Relaxed structures from a DFT study of an O vacancy near the interface of amorphous HfO2 on amorphous InGaZnO4

They can include metastable forms and reference structures, such as a clean host or a free molecule. Learned potentials proposed many of the starting structures, and made any amorphous part.

A periodic cell (Ga40Hf80In40O319Zn40, charge +1, net moment 1 μB), relaxed in HSE06:
519
Lattice="11 11 0 -11 11 0 0 0 26.3517" pbc="T T T"
O -4.946 8.433 0.109
O 6.062 8.413 0.109
O -3.107 12.082 0.065
O 7.88 12.068 0.074
In 1.733 9.324 0.229
In -9.29 9.337 0.253
O 4.384 5.721 0.417
O 4.368 16.741 0.434
O -5.822 11.118 0.481
O 5.203 11.078 0.481
O 3.446 8.287 0.65
Ga 0.874 4.332 0.726
O -7.573 8.298 0.667
Ga 0.87 15.347 0.705
In -1.468 2.153 0.9
O -0.593 5.611 0.876
In -1.427 13.137 0.896
O -0.608 16.618 0.883
Zn -5.768 13.047 1.018
Zn 5.25 13.017 0.994
O 0.224 7.968 1.117
O 0.179 18.986 1.135
O -3.331 9.793 1.514
O 7.662 9.793 1.53
Zn -4.016 7.505 1.582
Zn 6.975 7.471 1.564
O -3.805 5.429 1.685
O -3.811 16.411 1.679
In -6.159 9.58 1.802
In 4.856 9.564 1.823
O 0.763 10.287 1.85
In -1.285 9.546 1.854
O -10.268 10.311 1.87
In 1.892 12.035 1.902
In -9.115 12.055 1.918
In -1.304 20.524 1.876
O 0.774 2.854 2.01
O 1.864 5.37 1.976
O 0.778 13.848 1.974
O 1.845 16.385 1.969
In 3.637 6.622 2.147
Zn -3.717 11.612 2.056
Zn 7.268 11.579 2.126
Ga -1.986 5.52 2.211
O 3.655 13.14 2.186
O -7.353 13.177 2.22
Ga -1.996 16.505 2.217
In 3.634 17.624 2.196
O -2.207 7.452 2.298
O -2.24 18.438 2.336
O -4.403 13.423 2.422
O 6.595 13.402 2.394
Ga 0.667 6.766 2.462
Ga 0.644 17.772 2.466
O -1.754 3.684 2.625
O -1.727 11.861 2.637
O -1.762 14.661 2.627
O 9.227 11.925 2.712
O 5.356 7.739 2.76
O -5.641 7.76 2.763
O 3.219 10.44 2.818
O -7.797 10.464 2.815
Zn 2.961 3.808 2.916
Zn 2.948 14.777 2.85
Zn -4.805 15.23 2.92
Zn 6.207 15.214 2.89
O 2.012 7.812 3.118
O 1.971 18.842 3.115
O -5.148 10.845 3.376
O 4.509 15.879 3.432
O 4.52 4.948 3.503
O 5.865 10.816 3.478
O -0.52 5.931 3.628
Ga -9.36 9.636 3.563
Ga 1.651 9.605 3.557
O -0.537 16.925 3.634
Zn -6.751 11.945 3.707
Zn 4.255 11.936 3.694
In 0.104 3.849 3.805
Zn 8.172 13.467 3.834
In 0.111 14.848 3.772
O -0.681 9.281 3.909
Zn -2.849 13.476 3.87
O -0.754 20.297 3.941
O -9.801 11.603 4.116
O 1.222 11.623 4.071
O -3.315 5.982 4.536
In -1.874 7.595 4.506
In -1.916 18.595 4.526
O 1.999 4.049 4.597
In -0.809 11.361 4.558
In 10.167 11.361 4.62
O 2.004 14.994 4.552
O -3.341 16.956 4.552
In 5.798 7.127 4.699
In -5.181 7.179 4.714
Ga -4.155 10.375 4.816
O 3.703 17.844 4.894
O 3.72 6.91 5.037
O -3.702 8.649 4.958
Ga 6.796 10.341 4.967
O 6.814 14.268 5.043
O 7.234 8.603 5.063
O -4.223 14.286 5.092
O -0.803 2.634 5.201
O -2.826 11.672 5.21
O -0.809 13.637 5.159
O 8.154 11.611 5.316
O -8.941 9.436 5.418
O 2.052 9.452 5.419
O -7.259 12.69 5.405
O 3.787 12.676 5.401
In 3.659 15.839 5.473
In 3.623 4.896 5.553
Ga -3.717 4.814 5.907
In 2.003 11.634 6.042
Ga -3.753 15.827 5.95
Ga -7.984 8.018 6.078
In -8.982 11.608 6.087
Zn -5.574 13.155 6.08
Zn 5.469 13.167 6.052
Ga 2.992 8.085 6.193
O -5.344 5.624 6.276
O -5.014 11.081 6.304
O 5.648 5.665 6.373
O -1.102 7.5 6.463
O -0.068 10.746 6.458
O 5.992 11.045 6.508
O -1.112 18.501 6.477
O -0.059 21.72 6.524
O -6.243 8.476 6.68
Zn 0.354 8.808 6.74
Zn 0.392 19.777 6.741
O 4.655 8.573 6.93
Ga -0.369 14.022 6.901
Ga -0.381 3.029 6.954
Ga -3.272 11.947 7.062
Ga 7.752 11.982 7.139
O 0.094 15.734 7.35
O 1.818 18.397 7.306
O 0.068 4.747 7.4
O -2.645 4.865 7.408
O 1.765 7.429 7.372
Ga -6.109 10.136 7.448
O 3.322 15.476 7.476
O -2.686 15.927 7.463
Ga -1.188 17.051 7.549
O 0.992 1.898 7.606
O 3.295 4.556 7.568
Ga -1.237 6.083 7.576
Ga 4.761 10.257 7.619
O 0.983 12.909 7.57
Zn -5.403 6.99 7.684
O -7.849 10.705 7.686
O 3.013 10.809 7.71
O -4.523 13.209 7.722
O -1.813 13.169 7.747
O 6.493 13.283 7.708
O -1.794 2.129 7.801
Zn 5.458 7.022 7.764
Zn 1.776 16.582 7.994
Zn 1.707 5.611 8.053
O -2.545 10.585 8.059
O 8.417 10.592 8.167
In -0.616 11.376 8.4
In 10.411 11.361 8.465
O -3.772 7.268 8.658
O 0.566 9.569 8.828
O 0.636 20.471 8.824
O 6.999 7.378 8.883
In -3.186 14.409 8.928
In -3.167 3.465 9.011
O -5.223 10.38 9.007
Zn 2.042 13.211 9.105
Ga 4.259 15.563 9.118
Zn 2.022 2.186 9.172
Ga -8.593 9.974 9.233
O 4.512 17.464 9.185
Ga 4.141 4.469 9.251
O 4.423 6.529 9.342
O -0.661 6.642 9.318
In -3.423 9.175 9.251
Ga 2.382 9.959 9.288
O -0.746 17.607 9.305
In 7.809 9.117 9.371
O 5.231 10.652 9.355
Zn -5.474 12.345 9.444
Zn 5.497 12.646 9.378
O -7.078 13.611 9.513
O 3.887 13.745 9.555
O 6.085 15.484 9.804
O -4.982 15.433 9.883
Ga -0.067 8.317 10.022
O -7.332 8.898 9.996
O 2.38 16.43 9.975
Ga 0.029 19.212 10.044
O 2.387 5.282 10.103
O -8.84 11.415 10.28
O -3.815 12.949 10.319
O 7.209 12.922 10.312
O 2.236 11.44 10.352
O 10.079 11.804 10.441
O -0.89 11.883 10.37
O -1.76 3.894 10.505
In -4.642 6.526 10.492
Ga 3.21 18.121 10.488
In 6.284 6.38 10.575
Ga 3.086 6.971 10.602
O -1.701 8.954 10.578
O -2.092 14.979 10.69
O -1.55 19.881 10.667
Ga -1.279 5.638 10.766
Ga -1.434 16.697 10.782
O 1.298 13.795 10.852
O 1.392 2.659 10.977
O 1.554 8.003 10.991
O -4.483 8.721 11.06
Ga -6.052 9.781 11.12
O 1.475 18.835 11.095
O 6.968 9.787 11.161
Ga 5.246 10.48 11.254
O -5.932 11.608 11.286
In 8.301 11.499 11.402
In -2.625 11.664 11.39
Ga 1.632 15.496 11.44
O -2.79 6.322 11.549
Zn 0.647 11.556 11.547
Zn -10.341 11.565 11.572
In -7.582 12.781 11.557
In 3.244 12.992 11.601
O -2.875 17.52 11.552
Ga 1.721 4.303 11.664
Zn -4.156 14.304 11.746
O -6.425 6.686 11.801
O 5.153 12.256 11.764
O 0.095 5.229 11.897
O 4.577 6.772 11.906
O -0.017 16.256 11.871
Zn 6.422 13.831 11.962
O 3.573 3.903 12.062
O 3.294 15.023 12.192
In -1.232 3.126 12.415
In -2.416 8.376 12.492
O 0.273 9.905 12.533
In -1.087 14.256 12.538
O 4.346 9.587 12.555
O 0.426 20.95 12.647
In -2.259 19.478 12.651
O -6.715 9.368 12.809
Ga 4.467 5.198 12.903
O -3.033 13.134 12.925
Ga 4.424 16.228 12.875
Ga 1.069 8.324 12.966
O -2.859 10.453 13.003
O 7.947 13.021 12.955
Ga 1.129 19.307 12.984
O 6.089 15.39 13.085
O -4.785 15.563 13.086
O -0.146 1.593 13.214
O 8.465 10.503 13.243
O -0.248 12.5 13.16
O -0.575 7.448 13.291
O 2.569 11.997 13.287
O 2.066 6.717 13.397
Zn 5.471 8.284 13.374
O -8.245 12.021 13.358
O -0.549 18.479 13.395
Zn -5.432 8.226 13.54
O 2.036 17.674 13.491
O 1.321 3.934 13.582
Zn -3.262 5.654 13.56
O 0.98 14.84 13.61
O 7.191 7.679 13.711
Zn -3.27 16.839 13.748
O -3.753 7.511 13.755
O -1.547 4.548 13.912
Zn -0.777 10.685 13.915
Zn 10.369 10.752 14.032
O -1.651 15.66 13.984
Hf 0.26 5.689 14.068
Zn 3.296 10.337 14.073
Zn -7.676 10.302 14.17
Hf 0.261 16.705 14.154
Hf 1.505 2.132 14.45
Hf 1.393 13.075 14.49
Hf -3.564 11.967 14.648
O 4.276 5.508 14.71
O 1.899 8.875 14.681
O 4.291 16.535 14.703
Hf 7.573 11.908 14.765
O 1.91 19.835 14.781
O -5.307 13.259 15.074
O 5.716 13.251 15.148
Hf 3.005 7.146 15.246
O 4.719 8.244 15.192
Hf 3.021 18.126 15.309
O -6.249 8.198 15.359
O -2.037 10.875 15.402
Hf -5.33 15.226 15.429
Hf 5.67 15.225 15.407
O -3.618 5.107 15.517
O -10.253 11.314 15.549
O 0.655 11.298 15.507
O 9.065 10.882 15.627
O -4.893 10.83 15.732
O 6.136 10.812 15.728
O -2.561 13.359 15.73
O -3.67 16.219 15.679
O 1.665 5.683 15.789
O -0.774 6.009 15.843
O 8.579 13.357 15.753
O -8.04 13.638 15.847
O 2.87 13.604 15.825
O 1.67 16.634 15.846
O 0.233 2.816 15.93
O -0.778 17.007 15.916
O 3.389 10.727 15.991
O 0.08 13.767 15.959
O -7.599 10.72 16.085
Hf -1.812 4.299 16.156
Hf -1.806 15.271 16.199
Hf -6.457 12.267 16.535
Hf 4.544 12.252 16.53
Hf -1.004 12.14 16.591
Hf -0.851 1.204 16.682
Hf 5.833 9.018 16.729
Hf -9.65 9.718 16.733
Hf 1.33 9.738 16.703
Hf -5.147 9.054 16.813
O -3.478 8.049 16.944
O 7.538 8.104 16.91
O 2.422 7.884 17.097
O -0.181 8.258 17.11
O -0.173 19.266 17.134
O 2.419 18.833 17.168
O -5.617 15.26 17.34
Hf 0.592 6.397 17.402
O 5.444 15.338 17.353
Hf 1.79 3.352 17.454
Hf 1.771 14.359 17.473
Hf 0.606 17.407 17.456
O -0.122 4.342 17.635
O -0.115 15.336 17.652
O 5.092 7.387 17.833
O -0.496 10.596 17.826
O -2.692 4.683 17.913
O -5.9 7.424 17.946
O 10.523 10.602 17.909
O -2.689 15.618 17.95
O 5.861 12.471 18.048
Hf -1.941 8.76 18.137
O -5.141 12.468 18.053
Hf -1.934 19.8 18.131
Hf -4.267 6.134 18.223
O 3.493 13.3 18.239
Hf -4.237 17.108 18.155
O 2.292 10.292 18.314
O -1.654 12.97 18.313
O -7.526 13.284 18.279
O -1.664 1.999 18.354
O -8.706 10.245 18.367
O 1.03 1.92 18.547
O 2.098 5.171 18.516
O 5.127 9.907 18.482
O -5.875 9.922 18.559
O -3.024 10.404 18.557
O 7.987 10.426 18.623
O 2.107 16.144 18.559
O 1.056 12.995 18.665
Hf -7.447 8.505 19.047
Hf 3.558 8.51 18.995
O -2.875 7.222 19.229
Hf -5.775 14.206 19.167
Hf 5.225 14.22 19.159
O -2.869 18.2 19.173
Hf -1.179 3.814 19.299
O -0.413 6.146 19.303
Hf -1.159 14.771 19.312
O -0.396 17.127 19.318
O -5.169 5.308 19.744
O 1.678 7.791 19.664
Hf -1.319 11.405 19.656
Hf 9.657 11.443 19.69
Hf -8.442 11.838 19.682
Hf 2.568 11.856 19.678
O -5.155 16.294 19.685
O 1.678 18.773 19.711
Hf -4.682 11.252 19.764
Hf 6.321 11.252 19.752
O -1.003 8.975 19.969
O -1.019 19.901 19.995
O -4.152 13.511 20.185
O 6.842 13.521 20.174
Hf 1.384 5.787 20.343
O -6.437 12.276 20.377
O 4.561 12.279 20.361
Hf 1.386 16.768 20.381
O -2.385 4.801 20.52
O -2.357 15.785 20.525
O 4.274 7.593 20.625
O -8.003 9.936 20.634
O 3.009 9.925 20.59
O -10.483 11.184 20.625
O 0.542 11.172 20.606
O 0.439 4.039 20.679
O -6.732 7.606 20.692
O 0.427 15.034 20.727
O -1.304 2.241 20.789
O -1.281 13.19 20.757
O -6.821 14.833 20.792
O 4.178 14.828 20.799
Hf -1.735 6.698 20.919
O -2.885 11.163 20.925
Hf -1.734 17.711 20.89
Hf 0.813 9.128 21.026
O 8.097 11.205 20.969
Hf 0.795 20.125 21.048
O 5.991 9.915 21.425
O -8.727 13.012 21.368
O 2.285 12.999 21.384
O -5.005 9.929 21.464
Hf 4.671 5.725 21.585
Hf 4.676 16.719 21.619
O 0.176 7.036 21.729
Hf -3.463 14.57 21.744
Hf -3.453 3.552 21.75
O 0.167 18.022 21.753
Hf 0.39 2.259 21.882
O -3.076 7.83 21.879
Hf 0.396 13.238 21.873
O -3.08 18.833 21.864
O 2.547 5.934 21.96
O 2.55 16.926 21.992
Hf 4.192 9.226 22.238
O -4.481 5.209 22.306
Hf -6.811 9.233 22.268
Hf -6.871 13.336 22.321
Hf 4.136 13.334 22.322
O -4.492 16.224 22.275
Hf -3.094 9.78 22.403
Hf 7.9 9.78 22.404
O 2.092 8.687 22.586
O -0.922 9.563 22.572
O 2.079 19.689 22.61
O -0.932 20.565 22.58
O 4.045 11.224 22.835
O -2.053 16.628 22.85
O -2.037 5.628 22.852
O -6.961 11.238 22.852
O -4.835 13.444 22.889
O 6.172 13.433 22.883
O -5.899 7.395 23.108
O 5.082 7.391 23.07
O 4.145 4.291 23.204
O -2.279 13.892 23.239
O 4.156 15.286 23.22
O -2.289 2.906 23.276
Hf 1.546 6.961 23.433
Hf 1.539 17.961 23.448
O 0.596 0.833 23.459
O 0.408 3.41 23.527
O 0.614 11.819 23.453
O 0.409 14.392 23.524
Hf -3.741 6.726 23.567
Hf -3.743 17.731 23.552
O -2.482 11.119 24.025
O 8.506 11.116 24.032
O -3.728 8.766 24.126
O 7.237 8.773 24.113
O -7.743 13.125 24.301
O 3.259 13.108 24.293
Hf -1.309 15.424 24.331
Hf -1.308 4.431 24.357
Hf -0.589 10.419 24.369
Hf 10.394 10.426 24.383
O -7.028 9.281 24.506
O 3.975 9.268 24.488
O 0.107 6.033 24.582
O -4.874 11.32 24.585
O 6.118 11.328 24.586
Hf -3.675 12.999 24.567
Hf 7.314 13.004 24.588
O 0.102 17.025 24.593
O 2.965 6.347 24.688
O 2.965 17.349 24.696
O -5.099 5.86 24.902
O 0.63 8.639 24.884
Hf 4.125 11.237 24.861
Hf -6.872 11.253 24.878
O -5.1 16.86 24.875
O 0.618 19.643 24.903
Hf 1.197 2.067 25.009
Hf 1.206 13.07 24.996
Hf 3.986 4.358 25.165
O -2.483 6.345 25.25
Hf 3.998 15.373 25.182
O -2.497 17.373 25.243
Hf -6.415 7.437 25.318
Hf 4.593 7.432 25.295
O -2.762 3.611 25.616
O -2.779 14.629 25.563
O 5.56 14.09 25.746
Hf -3.708 10.035 25.785
Hf 7.276 10.038 25.793
O -5.45 14.093 25.754
O -0.207 0.808 25.931
O -0.263 3.334 25.941
Hf -0.823 7.281 25.856
O -1.678 9.251 25.895
O -0.19 11.808 25.919
O -0.27 14.344 25.928
Hf -0.838 18.282 25.853
O -1.701 20.25 25.894
O 2.25 3.696 26.004
O 2.254 14.702 25.996
O -8.626 11.391 26.127
O 2.389 11.375 26.114
Zn -4.153 4.821 26.242
Zn -4.177 15.808 26.232
